Relaxed surfaces of IrMgY2NaH12 (R3m)

Miller indices refer to the conventional cell with roughly a = 5.0 Å, c = 24.3 Å. A slab's termination, or an adsorbate's site, needn't be the most stable one. Unless it was free, the lattice is the bulk crystal's, which may come from another functional.

A (11-20) slab (60 H, 5 Ir, 5 Mg, 5 Na and 10 Y atoms), relaxed in r2SCAN with the first 25 atoms held:
85
Lattice="8.4144 0 0 -2.9504 8.1101 0 0 0 27.9454" pbc="T T F"
H 0.555 7.032 12.633
H 0.65 0.959 12.658
H 4.977 1.058 12.706
H 3.501 5.113 12.748
H 4.81 7.136 12.68
H 2.03 2.976 12.822
H 6.286 3.081 12.774
H -0.825 5.014 12.796
Y 7.017 1.022 13.973
H 2.712 1.103 13.973
Na 4.103 3.023 13.973
H -0.128 3.099 13.973
Ir 6.92 4.048 13.973
H 5.576 5.032 13.973
Y 1.292 5.062 13.973
H 2.777 7.106 13.973
Mg 1.183 8.083 13.973
H 2.03 2.976 15.124
H -0.825 5.014 15.149
H 4.977 1.058 15.24
H 6.286 3.081 15.171
H 3.501 5.113 15.197
H 0.65 0.959 15.288
H 0.555 7.032 15.313
H 4.81 7.136 15.266
H 0.52 6.775 7.649
H 5.191 1.248 7.799
H 6.275 3.117 7.892
H -0.996 4.962 7.932
Mg 3.986 0.135 8.596
Na 4.071 3.197 8.788
H 2.675 7.166 8.982
H -0.158 3.051 9.097
Ir 6.864 3.992 9.144
H 5.536 4.973 9.059
Y 0.871 5.363 9.202
Y 6.796 1.12 9.259
H 2.759 1.321 9.34
H 2.087 3.696 9.516
H 0.432 7.228 10.186
H 4.928 0.932 10.266
H 0.652 1.005 10.336
H 6.143 3.03 10.318
H 4.809 7.189 10.257
H -0.94 4.962 10.381
H 3.722 5.195 10.405
H 4.027 2.827 11.327
Mg 2.625 4.008 11.347
H 1.25 5.222 11.438
Ir 8.391 0.016 11.491
Y 2.901 0.863 11.463
Y 5.512 5.133 11.511
Na 2.677 7.045 11.456
H -1.626 7.164 11.474
H 7.059 1.021 11.551
H 7.059 1.021 16.395
Y 5.512 5.133 16.435
Ir 8.391 0.016 16.455
Y 2.901 0.863 16.483
H 1.25 5.222 16.507
Na 2.677 7.045 16.489
H -1.626 7.164 16.472
H 4.027 2.827 16.618
Mg 2.625 4.008 16.598
H 3.722 5.195 17.54
H 0.652 1.005 17.61
H 6.143 3.03 17.627
H -0.94 4.962 17.565
H 4.928 0.932 17.679
H 4.809 7.189 17.688
H 0.432 7.228 17.76
H 2.087 3.696 18.429
H 2.759 1.321 18.605
Y 6.796 1.12 18.687
Y 0.871 5.363 18.744
H -0.158 3.051 18.849
Ir 6.864 3.992 18.801
H 5.536 4.973 18.886
H 2.675 7.166 18.963
Na 4.071 3.197 19.158
Mg 3.986 0.135 19.349
H -0.996 4.962 20.014
H 5.191 1.248 20.146
H 6.275 3.117 20.053
H 0.52 6.775 20.296
